Relaxed crystal structures

YScNb2N4 (P-3m1), relaxed in r2SCAN:
{"group": "P-3m1", "cell": {"a": 3.127, "c": 10.838}, "sites": [["Y", "1a", 0, 0, 0], ["Sc", "1b", 0, 0, 0.5], ["Nb", "2d", "2/3", "1/3", 0.2572], ["N", "2d", "1/3", "2/3", 0.137], ["N", "2d", "1/3", "2/3", 0.3807]]}

MgZrNb2N4 (Pnnm), relaxed in r2SCAN:
{"group": "Pnnm", "cell": {"a": 10.612, "b": 5.286, "c": 3.072}, "sites": [["Zr", "2a", 0, 0, 0], ["Mg", "2d", 0, 0.5, 0.5], ["Nb", "4g", 0.2488, 0.3346, 0], ["N", "4g", 0.1232, 0.6656, 0], ["N", "4g", 0.3766, 0.6714, 0]]}

MgTiNb2N4 (Pnnm), relaxed in r2SCAN:
{"group": "Pnnm", "cell": {"a": 10.336, "b": 5.199, "c": 2.997}, "sites": [["Ti", "2a", 0, 0, 0], ["Mg", "2d", 0, 0.5, 0.5], ["Nb", "4g", 0.2484, 0.3357, 0], ["N", "4g", 0.1203, 0.6762, 0], ["N", "4g", 0.3825, 0.6622, 0]]}

LiNb3N4 (Pnnm), relaxed in r2SCAN:
{"group": "Pnnm", "cell": {"a": 10.356, "b": 5.19, "c": 3.025}, "sites": [["Nb", "2a", 0, 0, 0], ["Li", "2d", 0, 0.5, 0.5], ["Nb", "4g", 0.2458, 0.3453, 0], ["N", "4g", 0.1247, 0.6845, 0], ["N", "4g", 0.3811, 0.6725, 0]]}

MgZrNb2N4 (Pmma), relaxed in r2SCAN:
{"group": "Pmma", "cell": {"a": 10.606, "b": 3.074, "c": 5.284}, "sites": [["Zr", "2a", 0, 0, 0], ["Mg", "2d", 0, 0.5, 0.5], ["Nb", "2e", 0.25, 0, 0.3376], ["Nb", "2f", 0.25, 0.5, 0.8311], ["N", "4i", 0.1232, 0, 0.6646], ["N", "4j", 0.1228, 0.5, 0.171]]}

CaZrNb2N4 (Pnnm), relaxed in r2SCAN:
{"group": "Pnnm", "cell": {"a": 10.842, "b": 5.446, "c": 3.124}, "sites": [["Zr", "2a", 0, 0, 0], ["Ca", "2d", 0, 0.5, 0.5], ["Nb", "4g", 0.2478, 0.3368, 0], ["N", "4g", 0.1319, 0.6833, 0], ["N", "4g", 0.3741, 0.6572, 0]]}

ZnZrNb2N4 (Pnnm), relaxed in r2SCAN:
{"group": "Pnnm", "cell": {"a": 10.691, "b": 5.265, "c": 3.07}, "sites": [["Zr", "2a", 0, 0, 0], ["Zn", "2d", 0, 0.5, 0.5], ["Nb", "4g", 0.2483, 0.3307, 0], ["N", "4g", 0.124, 0.6637, 0], ["N", "4g", 0.3754, 0.6663, 0]]}

ZnHfNb2N4 (Pnnm), relaxed in r2SCAN:
{"group": "Pnnm", "cell": {"a": 10.653, "b": 5.256, "c": 3.059}, "sites": [["Hf", "2a", 0, 0, 0], ["Zn", "2d", 0, 0.5, 0.5], ["Nb", "4g", 0.2479, 0.3313, 0], ["N", "4g", 0.1233, 0.6667, 0], ["N", "4g", 0.3776, 0.6638, 0]]}
